Relaxed structures: amorphous SiO2/HfO2 with an oxide layer of 75% Sc and 25% Te

Each slab has the added oxide between SiO2 below and HfO2 above. Learned potentials melted, quenched and relaxed it. DFT then relaxed only its middle, for up to 12 steps.

A slab (Hf24O109Sc6Si24Te2), relaxed in r2SCAN:
165
Lattice="10.5 0 0 0 10.5 0 0 0 29" pbc="T T F"
O 6.755 5.609 5.274
O 3.919 6.022 5.264
O 9.316 6.219 5.281
O 10.026 8.776 5.28
O 8.464 3.611 5.448
O 1.366 6.71 5.447
O 8.96 0.891 5.663
Si 8.218 5.173 5.847
Si 10.4 7.28 5.848
Si 5.292 5.45 5.947
O 2.693 2.35 5.961
O 5.055 3.831 6.015
O 0.951 0.298 6.128
Si 9.948 10.167 6.131
Si 2.692 6.386 6.298
Si 8.991 2.382 6.367
Si 4.161 2.634 6.633
O 0.071 2.704 6.64
O 4.995 1.237 6.655
Si 1.38 1.749 6.726
O 3.12 7.67 7.192
O 5.401 6.365 7.314
O 5.299 9.043 7.267
O 2.547 5.173 7.391
O 8.339 5.241 7.466
O 10.437 7.407 7.479
O 9.418 9.768 7.629
O 8.08 2.36 7.721
Si 5.199 0.071 7.781
Si 4.609 7.704 7.849
O 3.86 3.095 8.155
O 1.715 1.569 8.29
O 6.625 0.3 8.489
Si 9.597 8.398 8.479
Si 3.162 4.442 8.719
O 8.208 7.57 8.748
O 3.906 0.121 8.76
Si 8.342 5.941 8.907
Si 7.694 1.431 9.045
Si 2.716 0.977 9.444
O 4.334 5.181 9.537
O 4.516 7.753 9.471
O 9.027 0.755 9.679
O 1.897 4.418 9.746
O 9.646 5.459 9.73
O 7.05 5.442 9.754
O 10.142 8.856 9.921
O 3.33 2.114 10.419
O 7.081 2.184 10.383
O 1.962 10.451 10.425
Si 4.259 6.499 10.461
Si 9.444 10.099 10.735
Si 1.972 5.046 11.249
O 2.824 6.453 11.209
Si 9.524 5.045 11.306
Si 6.844 5.591 11.358
O 8.09 9.544 11.426
O 8.999 3.527 11.538
O 5.489 6.484 11.53
Si 7.513 2.864 11.832
O 10.39 0.136 11.899
O 0.505 5.287 11.896
O 8.332 6.011 11.903
Si 1.515 0.057 12
Si 3.265 2.436 12.016
Te 6.367 9.109 12.036
O 6.492 4.176 12.058
O 2.776 4.005 12.167
O 2.056 1.492 12.592
O 4.664 2.321 12.719
O 2.026 9.332 12.858
O 6.973 7.827 13.219
O 7.376 2.187 13.276
O 6.155 10.376 13.314
Sc 5.483 3.416 14.162
Sc 2.946 9.052 14.579
O 9.252 0.628 14.765
Hf 7.255 0.667 14.873
Te 1.501 3.913 14.907
O 4.269 7.51 14.866
O 3.773 0.177 15.016
O 3.585 3.394 15.009
Sc 6.243 7.423 15.018
O 10.107 3.497 15.125
O 6.208 5.215 15.222
O 5.819 2.015 15.589
O 6.787 9.368 15.84
O 1.694 5.386 16.101
Hf 3.68 1.685 16.182
Hf 9.87 1.793 16.162
O 1.595 2.384 16.195
O 2.032 8.538 16.278
Sc 3.332 6.77 16.546
O 7.99 1.486 16.767
Si 6.199 5.383 16.887
O 6.853 6.915 16.988
O 4.633 5.412 17.329
O 4.599 8.072 17.642
O 4.488 2.794 17.713
O 6.984 4.173 17.672
O 0.013 0.492 17.774
O 2.687 0.639 17.772
Hf 6.348 8.995 17.793
O 5.511 0.349 17.887
Hf 6.459 2.211 17.948
O 10.142 3.767 17.938
O 10.371 7.503 17.909
Sc 0.85 5.55 18.073
Hf 1.348 9.044 18.09
O 2.34 7.009 18.419
Sc 1.432 2.331 18.549
O 2.234 4.237 18.679
O 8.056 9.207 18.93
O 8.028 2.138 19.317
Hf 3.982 0.489 19.402
Hf 9.288 0.469 19.447
Hf 4.032 3.88 19.39
O 7.99 5.855 19.439
Hf 8.899 4.085 19.462
Hf 9.145 7.447 19.463
Hf 3.98 7.546 19.5
O 2.752 9.283 19.545
O 2.876 2.12 19.885
O 5.436 2.217 19.896
O 4.869 5.714 19.946
O 10.457 5.661 19.91
O 5.349 9.118 19.875
O 10.496 9.25 19.887
O 0.029 2.049 19.965
O 4.097 0.433 21.562
O 9.347 0.438 21.559
O 4.101 3.933 21.562
O 9.35 3.939 21.561
O 4.103 7.438 21.565
O 9.354 7.431 21.562
O 1.372 0.432 21.755
O 6.621 0.434 21.759
O 1.376 3.933 21.757
O 6.625 3.934 21.756
O 1.38 7.432 21.756
O 6.628 7.431 21.758
Hf 0.258 2.183 22.043
Hf 5.507 2.184 22.046
Hf 0.26 5.684 22.046
Hf 5.511 5.683 22.046
Hf 0.26 9.181 22.042
Hf 5.508 9.182 22.047
Hf 2.843 0.431 23.144
Hf 8.092 0.433 23.144
Hf 2.843 3.931 23.146
Hf 8.095 3.933 23.145
Hf 2.846 7.432 23.147
Hf 8.097 7.432 23.146
O 4.134 2.183 23.514
O 9.385 2.186 23.512
O 4.138 5.681 23.515
O 9.389 5.683 23.518
O 4.138 9.184 23.52
O 9.387 9.185 23.51
O 1.694 2.181 23.572
O 6.944 2.185 23.573
O 1.697 5.683 23.576
O 6.948 5.683 23.575
O 1.696 9.181 23.571
O 6.947 9.182 23.573

A slab (Hf24O109Sc6Si24Te2), relaxed in r2SCAN:
165
Lattice="10.5 0 0 0 10.5 0 0 0 29" pbc="T T F"
O 10.09 9.16 5.211
O 9.346 1.275 5.295
O 10.116 6.56 5.28
O 9.196 4.045 5.426
O 2.081 8.043 5.52
Si 0.441 7.893 5.792
O 7.469 5.895 5.961
Si 9.2 10.285 5.987
Si 9.087 5.543 6.072
O 4.703 9.292 6.111
O 7.614 9.796 6.083
Si 9.341 2.633 6.216
O 5.853 1.203 6.277
O 4.55 5.86 6.267
Si 3.198 8.731 6.592
Si 6.062 10.117 6.622
O 5.995 3.833 6.738
Si 6.083 5.442 6.734
O 0.166 2.857 7.118
Si 6.465 2.39 7.22
O 8.076 2.392 7.195
O 2.293 9.936 7.187
O 0.282 7.858 7.434
O 10.027 10.475 7.392
O 1.754 5.787 7.535
Si 3.392 6.002 7.469
O 9.614 5.577 7.648
O 3.493 7.612 7.745
Si 1.002 10.329 8.086
O 6.267 6.156 8.177
Si 0.398 6.431 8.244
O 6.15 9.936 8.239
O 3.85 4.76 8.438
O 1.461 1.271 8.668
O 6.029 2.026 8.738
Si 0.568 2.601 8.66
O 1.391 3.89 9.101
Si 6.392 0.433 9.502
O 9.784 2.574 9.639
Si 6.817 5.544 9.617
O 0.969 9.574 9.608
Si 2.776 4.465 9.697
O 8.276 4.758 9.721
O 0.21 6.658 9.8
O 7.857 0.412 10.144
O 5.864 4.471 10.332
O 6.963 6.952 10.359
O 5.26 0.619 10.586
Sc 5.136 2.636 10.556
O 3.249 3.204 10.561
Si 9.161 3.742 10.593
O 2.284 5.619 10.762
Si 0.702 5.918 11.162
Si 0.933 9.873 11.223
O 10.454 4.471 11.316
O 0.556 0.947 11.569
Sc 8.845 0.747 11.805
O 8.407 2.924 11.778
Si 6.578 7.058 11.916
O 10.036 9.224 11.904
Sc 1.967 2.442 12.012
O 2.172 9.305 12.127
O 5.015 6.641 12.171
O 6.794 8.615 12.263
O 3.426 1.305 12.422
O 0.278 6.803 12.431
O 5.681 2.662 12.496
O 7.438 5.893 12.674
Sc 7.101 4.031 13
Si 10.144 8.136 13.192
Si 4.76 1.568 13.254
O 2.335 3.677 13.425
O 8.198 0.452 13.66
Si 4.567 6.668 13.735
Si 2.377 8.817 13.727
O 5.514 0.275 13.828
O 3.102 7.37 13.779
O 8.799 8.116 14.039
O 4.465 5.082 14.228
O 0.824 8.636 14.19
Hf 7.013 9.085 14.151
O 5.686 7.529 14.507
Si 3.438 3.848 14.584
O 4.295 2.363 14.666
O 7.456 3.278 14.777
O 3.066 9.81 14.815
O 9.918 2.273 15.09
Te 8.153 1.691 15.499
Sc 4.606 0.238 15.686
Te 0.875 1.197 15.992
O 2.756 4.003 15.989
O 6.29 9.698 16.013
O 10.011 10.453 16.312
O 0.697 2.481 17.428
O 8.238 2.63 17.487
O 1.693 0.281 17.61
O 4.504 0.082 17.732
O 4.735 2.769 17.72
O 8.092 7.994 17.67
O 8.162 5.163 17.835
O 4.675 5.299 17.808
O 4.545 8.077 17.815
O 1.115 8.167 17.812
O 1.053 5.118 17.898
Hf 3.054 4.094 17.964
Hf 9.721 9.148 18.027
O 8.044 10.461 17.993
Sc 6.35 4.03 18.124
Hf 6.362 9.199 18.059
Hf 9.819 4.018 18.15
Hf 2.88 9.142 18.257
Hf 1.134 1.38 19.329
Hf 4.643 1.44 19.288
Hf 8.111 1.408 19.322
O 2.787 2.541 19.338
Hf 1.091 6.614 19.308
Hf 4.634 6.626 19.331
Hf 8.08 6.591 19.285
O 6.444 2.516 19.508
O 6.383 7.748 19.529
O 9.818 7.712 19.518
O 9.87 2.548 19.566
O 10.031 10.447 19.629
O 2.898 5.257 19.736
O 2.833 7.738 19.674
O 6.235 10.481 19.737
O 6.362 5.239 19.775
O 9.842 5.224 19.798
O 2.855 10.493 19.804
O 1.111 1.128 21.431
O 4.622 1.122 21.435
O 8.122 1.127 21.433
O 1.105 6.375 21.428
O 4.621 6.372 21.43
O 8.11 6.378 21.431
O 4.614 3.846 21.619
O 1.111 3.852 21.622
O 8.111 3.851 21.624
O 1.116 9.102 21.617
O 4.619 9.099 21.623
O 8.117 9.1 21.628
Hf 2.862 4.965 21.909
Hf 6.363 4.969 21.914
Hf 9.86 4.97 21.912
Hf 2.867 10.218 21.914
Hf 6.37 10.218 21.917
Hf 9.867 10.222 21.915
Hf 1.112 2.385 23.013
Hf 4.615 2.384 23.014
Hf 8.114 2.384 23.014
Hf 1.113 7.635 23.008
Hf 4.616 7.632 23.011
Hf 8.116 7.632 23.015
O 2.864 1.093 23.382
O 6.371 1.094 23.386
O 9.867 1.094 23.388
O 2.863 3.534 23.439
O 6.36 3.535 23.443
O 9.862 3.536 23.441
O 2.863 6.342 23.373
O 6.365 6.343 23.387
O 9.861 6.344 23.384
O 2.864 8.782 23.439
O 6.364 8.784 23.445
O 9.87 8.785 23.441

A slab (Hf24O109Sc6Si24Te2), relaxed in r2SCAN:
165
Lattice="10.5 0 0 0 10.5 0 0 0 29" pbc="T T F"
O 8.869 8.301 5.336
O 10.175 5.834 5.457
O 0.759 0.532 5.593
O 0.396 3.266 5.639
O 6.502 7.397 5.583
O 6.655 10.052 5.586
O 6.299 2.237 5.722
O 8.28 4 5.737
O 0.887 8.255 5.897
Si 10.03 7.358 6.024
Si 7.415 8.677 5.98
Si 9.808 4.388 6.131
O 5.803 4.938 6.135
Si 6.811 3.659 6.329
Si 0.844 1.93 6.444
Si 6.358 0.833 6.567
Si 0.954 9.727 6.579
Si 6.037 6.415 6.778
O 2.39 1.992 7.007
O 2.43 9.941 7.247
O 4.859 0.7 7.283
O 4.779 7.23 7.42
O 7.738 0.859 7.465
O 10.222 1.77 7.643
O 9.678 7.114 7.587
O 7.6 8.695 7.622
O 10.159 9.803 7.601
Si 3.263 0.778 7.717
O 9.866 4.404 7.746
O 6.827 3.411 7.925
O 7.197 6.24 7.937
Si 9.21 0.554 8.113
Si 8.287 7.394 8.355
O 2.878 5.903 8.487
O 4.265 3.652 8.744
Si 3.914 7.117 8.763
O 1.505 3.782 9.138
Si 5.857 3.283 9.241
Si 0.089 4.599 9.166
O 3.192 0.918 9.296
Si 2.962 4.47 9.276
O 3.089 8.403 9.251
O 0.492 6.141 9.483
O 8.805 0.494 9.731
O 6.452 1.906 9.881
O 8.759 7.599 9.883
O 4.847 6.724 10.038
O 9.538 4.267 10.369
Si 10.267 7.221 10.438
O 6.054 4.283 10.5
O 0.784 8.476 10.538
Si 2.396 8.507 10.707
Si 7.525 1.022 10.755
Si 2.775 0.95 10.86
O 3.205 4.796 10.862
O 1.252 1.359 11.062
Si 4.015 6.118 11.303
O 2.873 9.86 11.422
O 6.586 10.43 11.476
O 3.938 1.618 11.704
O 2.894 7.256 11.665
Si 9.297 5.008 11.824
O 10.053 6.456 11.842
O 8.445 1.711 11.946
Si 6.295 4.679 12.037
Sc 10.226 0.701 12.058
O 7.73 5.394 12.069
O 5.11 5.767 12.441
Sc 5.056 0.369 12.738
O 10.07 9.354 12.798
O 9.796 4.056 12.973
O 6.251 3.527 13.152
Te 6.639 8.181 13.408
O 4.844 8.858 13.364
O 0.079 1.481 13.928
Te 2.56 8.276 14.216
Si 9.955 8.562 14.18
O 7.065 9.808 14.227
O 4.819 1.583 14.32
Hf 9.061 2.777 14.259
O 8.725 7.525 14.358
O 0.782 7.63 14.518
Si 5.853 2.755 14.568
O 7.279 2.01 14.898
O 6.305 6.96 14.889
O 3.303 6.787 15.031
O 9.803 9.656 15.4
O 9.107 4.256 15.637
O 5.511 3.913 15.695
O 2.399 9.462 15.709
Sc 0.643 0.692 15.791
Sc 7.961 0.024 15.87
Sc 4.892 6.065 15.97
O 9.388 1.626 16.208
Sc 8.105 6.852 16.156
O 7.358 8.578 16.769
O 1.124 2.348 17.109
Hf 9.686 3.348 17.305
O 6.753 5.719 17.32
O 4.357 7.734 17.544
O 3.995 5.094 17.635
O 0.876 10.201 17.622
O 7.131 0.405 17.659
O 4.111 2.551 17.704
O 0.677 4.793 17.738
O 4.242 10.29 17.728
Hf 2.581 9.127 17.797
O 7.716 3.161 17.936
Hf 5.806 3.723 17.882
Hf 2.415 3.597 18.108
O 9.213 6.912 18.101
Hf 5.943 9.131 18.073
O 2.09 7.415 18.797
O 9.683 2.296 19.117
Hf 0.402 6.17 19.108
Hf 0.597 0.882 19.232
Hf 7.561 6.186 19.186
Hf 4.067 6.41 19.169
Hf 4.197 1.159 19.251
Hf 7.77 1.388 19.256
O 5.889 2.315 19.444
O 6.094 7.566 19.381
O 2.312 2.209 19.507
O 5.788 4.993 19.607
O 2.459 10.139 19.645
O 2.409 5.028 19.681
O 9.333 10.377 19.712
O 9.281 5.06 19.758
O 5.837 10.27 19.758
O 0.599 0.926 21.33
O 4.103 0.922 21.329
O 7.607 0.925 21.334
O 0.603 6.177 21.342
O 4.105 6.172 21.339
O 7.61 6.174 21.338
O 0.606 3.65 21.538
O 4.103 3.646 21.528
O 7.608 3.648 21.533
O 0.607 8.897 21.53
O 4.108 8.895 21.524
O 7.611 8.897 21.528
Hf 2.356 4.764 21.826
Hf 5.855 4.763 21.819
Hf 9.357 4.766 21.826
Hf 2.357 10.012 21.81
Hf 5.859 10.012 21.813
Hf 9.358 10.016 21.816
Hf 0.605 2.174 22.92
Hf 4.103 2.174 22.915
Hf 7.605 2.177 22.92
Hf 0.608 7.43 22.925
Hf 4.109 7.428 22.92
Hf 7.61 7.428 22.92
O 2.353 0.881 23.281
O 5.854 0.881 23.286
O 9.355 0.884 23.291
O 5.852 3.323 23.343
O 2.357 6.135 23.296
O 5.86 6.133 23.291
O 9.357 6.136 23.3
O 2.36 8.578 23.343
O 5.859 8.575 23.341
O 9.359 8.58 23.348
O 2.357 3.323 23.353
O 9.354 3.325 23.352

A slab (Hf24O109Sc6Si24Te2), relaxed in r2SCAN:
165
Lattice="10.5 0 0 0 10.5 0 0 0 29" pbc="T T F"
O 4.819 0.511 5.231
O 2.461 5.691 5.394
O 5.513 8.206 5.383
O 7.657 6.452 5.536
O 1.726 8.403 5.498
O 7.354 10.024 5.499
O 10.147 10.12 5.471
O 2.208 0.648 5.559
O 3.628 3.132 5.585
O 5.112 5.533 5.571
O 10.402 6.494 5.765
Si 5.764 9.775 5.826
Si 3.611 1.467 5.907
Si 3.704 4.766 5.997
Si 6.106 6.777 5.974
Si 1.471 6.856 6.032
Si 1.202 9.896 5.977
Si 8.765 9.824 6.315
Si 8.962 6.721 6.506
O 8.879 8.307 6.911
O 5.441 9.821 7.433
O 8.666 0.412 7.505
O 3.866 1.414 7.508
O 3.632 4.993 7.618
O 1.766 6.825 7.641
O 6.324 6.992 7.58
O 1.096 9.805 7.582
O 8.414 3.063 7.653
O 8.94 5.704 7.786
Si 5.03 0.634 8.325
Si 7.987 1.631 8.302
O 6.371 1.542 8.375
Si 3.048 6.274 8.463
Si 8.961 4.293 8.583
O 4.09 7.516 8.661
O 0.04 3.918 8.943
Si 5.667 7.311 9.022
Si 0.962 10.304 9.086
O 1.079 1.425 9.271
O 2.208 9.474 9.729
O 10.049 9.793 9.681
O 4.412 0.452 9.806
O 8.527 1.536 9.81
O 2.555 5.914 9.941
O 6.244 8.537 9.899
Si 0.835 2.887 9.959
O 5.878 5.986 9.985
O 8.276 4.086 10.09
O 2.281 3.43 10.511
Si 3.374 10.047 10.691
Si 8.696 2.697 10.935
O 9.69 7.61 11.029
Si 9.382 9.166 11.005
O 10.31 2.776 11.238
Si 2.734 4.875 11.154
O 4.336 9.011 11.434
O 7.828 9.466 11.47
Si 5.705 5.822 11.591
Si 6.021 8.847 11.56
O 2.386 0.281 11.793
O 4.265 5.037 11.765
O 7.947 2.128 12.239
O 10.109 10.104 12.246
O 1.664 5.254 12.293
Sc 0.374 6.785 12.313
O 5.994 7.313 12.263
O 6.842 4.963 12.447
O 1.484 8.352 12.634
Si 1.257 9.929 12.628
O 6.059 9.901 12.95
Sc 7.92 0.36 13.06
O 9.335 6.29 13.515
O 1.431 0.087 14.079
Te 7.694 5.665 14.052
Te 1.995 3.829 14.537
O 8.448 4.035 14.594
O 2.953 5.378 14.872
O 7.649 8.867 14.906
Sc 5.742 9.294 14.899
O 8 1.021 15.118
O 3.472 2.672 15.086
Si 1.526 9.986 15.568
O 1.864 8.417 15.664
O 5.197 0.606 15.908
Hf 7.809 2.793 16.018
O 0.915 3.983 16.035
O 4.93 7.825 16.005
Si 3.843 1.494 16.125
Sc 3.073 6.86 16.146
O 0.108 0.035 16.198
O 6.183 3.918 16.153
Sc 8.575 9.851 16.231
O 2.623 0.451 16.308
O 9.223 2.889 17.462
O 4.144 2.153 17.613
O 4.349 5.92 17.698
O 7.014 9.558 17.706
O 1.784 6.073 17.765
O 6.822 2.248 17.934
O 9.693 5.915 17.919
O 9.551 9.175 17.933
Hf 0.336 4.221 18.03
Hf 5.666 4.302 18.024
O 6.887 5.966 17.993
O 1.343 2.303 18.11
Hf 5.548 7.628 18.086
O 4.477 9.402 18.078
Hf 0.458 0.464 18.239
O 1.607 9.301 18.171
Hf 5.574 0.585 18.301
Sc 0.338 7.593 18.42
O 9.349 0.743 19.404
Hf 2.891 2.378 19.439
Hf 8.234 2.476 19.438
O 4.108 4.043 19.413
Hf 2.988 5.852 19.416
Hf 8.326 5.886 19.455
Hf 3.051 9.341 19.531
Hf 8.215 9.323 19.48
O 4.169 7.53 19.615
O 4.125 0.732 19.726
O 9.432 4.094 19.672
O 6.858 4.115 19.814
O 1.591 4.225 19.799
O 6.823 7.782 19.815
O 6.847 0.559 19.923
O 9.364 7.606 19.859
O 1.627 0.589 19.956
O 1.664 7.539 19.977
O 2.755 2.376 21.566
O 8.008 2.377 21.584
O 2.75 5.875 21.565
O 8.003 5.88 21.583
O 2.756 9.389 21.567
O 8.011 9.386 21.584
O 0.225 2.376 21.77
O 5.482 2.379 21.776
O 0.223 5.875 21.766
O 5.477 5.88 21.77
O 0.228 9.378 21.771
O 5.483 9.381 21.775
Hf 1.339 4.126 22.049
Hf 1.337 7.627 22.048
Hf 1.343 0.628 22.052
Hf 6.597 0.63 22.069
Hf 6.593 4.129 22.066
Hf 6.592 7.63 22.067
Hf 4.002 2.378 23.156
Hf 9.259 2.374 23.166
Hf 4.001 5.878 23.154
Hf 9.257 5.874 23.165
Hf 4.005 9.381 23.154
Hf 9.262 9.376 23.167
O 2.711 0.633 23.527
O 7.966 0.629 23.545
O 2.708 4.13 23.523
O 7.961 4.128 23.54
O 2.708 7.63 23.517
O 7.962 7.629 23.54
O 5.152 0.628 23.588
O 10.409 0.625 23.587
O 5.148 4.131 23.584
O 10.405 4.125 23.584
O 5.147 7.629 23.585
O 10.405 7.623 23.582

A slab (Hf24O109Sc6Si24Te2), relaxed in r2SCAN:
165
Lattice="10.5 0 0 0 10.5 0 0 0 29" pbc="T T F"
O 3.032 5.545 5.29
O 1.016 7.548 5.325
O 3.666 2.724 5.367
O 10.329 9.98 5.516
O 8.821 7.913 5.591
O 6.169 8.656 5.715
O 4.324 0.111 5.752
O 1.853 0.997 5.898
O 9.912 2.078 6.012
O 6.963 6.157 5.955
Si 2.386 6.914 5.972
O 3.54 8.05 5.953
Si 10.304 8.427 5.994
Si 3.625 4.202 6.057
Si 3.38 1.358 6.219
Si 0.332 0.782 6.334
Si 7.364 7.682 6.259
Si 4.714 9.126 6.296
O 7.902 3.769 6.444
O 5.187 4.408 6.424
O 10.488 4.592 6.736
Si 6.7 4.818 6.801
Si 9.413 3.357 6.879
O 2.556 3.998 7.28
O 1.871 6.428 7.456
O 10.494 8.426 7.624
Si 1.29 4.928 7.692
O 3.558 1.579 7.826
O 0.295 0.471 7.937
O 7.48 7.823 7.858
O 4.841 9.188 7.898
O 9.469 2.91 8.44
O 6.757 5.049 8.412
Si 10.331 9.633 8.713
O 4.723 3.605 9.04
Si 4.234 2.078 9.205
O 0.764 4.609 9.213
O 8.84 9.522 9.344
O 5.381 0.931 9.428
Si 7.666 8.379 9.374
Si 5.029 9.836 9.36
Si 5.71 4.769 9.594
Si 10.276 3.396 9.768
O 0.93 9.409 9.854
O 6.315 9.061 9.969
O 4.701 5.937 10.152
O 3.631 9.641 10.152
O 8.052 7.187 10.417
O 3.293 2.113 10.494
O 0.737 2.322 10.504
O 9.111 3.666 10.841
O 6.84 4.757 10.781
Si 2.163 9.576 10.851
Si 2.007 1.995 11.459
Si 7.461 6.109 11.486
O 1.911 0.388 11.783
Si 4.801 5.791 11.801
O 2.178 8.295 11.792
O 4.726 4.251 12.207
O 6.128 6.683 12.228
Si 8.815 3.872 12.439
O 8.657 5.547 12.464
O 3.517 6.297 12.653
O 2.183 2.799 12.854
Si 2.892 7.729 13.112
O 7.487 3.249 13.194
O 10.051 3.258 13.179
O 10.241 8.765 13.226
Te 4.53 0.004 13.442
O 4.215 8.598 13.522
Te 9.37 10.345 13.46
Sc 3.588 4.062 13.805
Sc 10.256 6.858 14.198
O 1.824 7.437 14.23
O 5.058 2.797 14.399
Si 6.518 3.54 14.495
O 3.175 0.466 14.608
O 8.364 7.239 14.618
O 10.297 0.931 14.673
Hf 0.821 3.056 14.727
O 0.897 5.061 14.669
O 6.236 5.114 14.669
O 5.782 0.24 14.767
O 8.335 9.868 15.036
O 3.588 5.314 15.381
Si 7.95 8.343 15.661
Hf 5.224 6.419 15.827
Sc 4.415 1.51 15.948
O 2.619 2.769 15.889
O 7.12 2.88 15.893
O 6.358 8.191 16.046
O 9.951 3.009 16.097
O 0.125 7.405 16.086
Hf 1.981 6.475 16.163
O 3.659 7.683 16.204
Sc 8.579 1.48 16.271
O 8.509 8.38 17.193
O 1.403 4.875 17.378
O 7.663 0.225 17.54
O 5.575 5.436 17.479
O 4.774 0.012 17.551
O 4.803 2.759 17.589
O 1.386 10.128 17.649
O 8.37 5.069 17.7
Sc 3.193 9.003 17.767
Hf 10.137 3.969 17.939
Hf 0.054 8.525 17.854
Hf 2.844 3.526 18.009
Hf 6.764 3.649 18.043
O 1.807 7.548 17.951
O 8.613 2.507 18.143
Hf 6.501 9.021 18.082
O 0.979 2.524 18.436
O 4.701 8.009 18.592
O 6.927 7.415 19.243
Hf 1.419 0.764 19.33
Hf 4.827 1.093 19.324
O 3.52 4.904 19.338
Sc 8.165 0.947 19.388
Hf 5.071 6.218 19.356
Hf 8.519 6.205 19.408
O 9.92 7.524 19.361
O 3.115 2.107 19.458
O 6.488 2.22 19.461
O 10.063 10.379 19.603
O 3.112 10.079 19.727
O 9.91 4.66 19.803
O 6.631 4.847 19.761
O 6.495 10.126 19.785
O 1.339 0.76 21.441
O 4.846 0.762 21.436
O 8.349 0.756 21.445
O 1.335 6.007 21.442
O 4.845 6.007 21.438
O 8.341 6.006 21.441
O 1.339 3.482 21.63
O 4.842 3.485 21.631
O 8.34 3.478 21.63
O 1.344 8.735 21.633
O 4.848 8.737 21.621
O 8.35 8.732 21.633
Hf 3.09 4.603 21.923
Hf 6.594 4.603 21.925
Hf 10.089 4.601 21.923
Hf 3.097 9.854 21.919
Hf 6.6 9.854 21.92
Hf 10.096 9.855 21.93
Hf 1.342 2.018 23.022
Hf 4.844 2.019 23.02
Hf 8.342 2.018 23.026
Hf 1.34 7.269 23.022
Hf 4.843 7.272 23.015
Hf 8.343 7.267 23.023
O 3.098 0.73 23.387
O 6.594 0.731 23.389
O 10.097 0.729 23.402
O 3.091 5.982 23.387
O 6.594 5.981 23.393
O 10.091 5.978 23.393
O 3.097 8.421 23.444
O 6.591 8.422 23.445
O 3.091 3.171 23.45
O 6.591 3.172 23.454
O 10.09 3.17 23.451
O 10.094 8.419 23.458
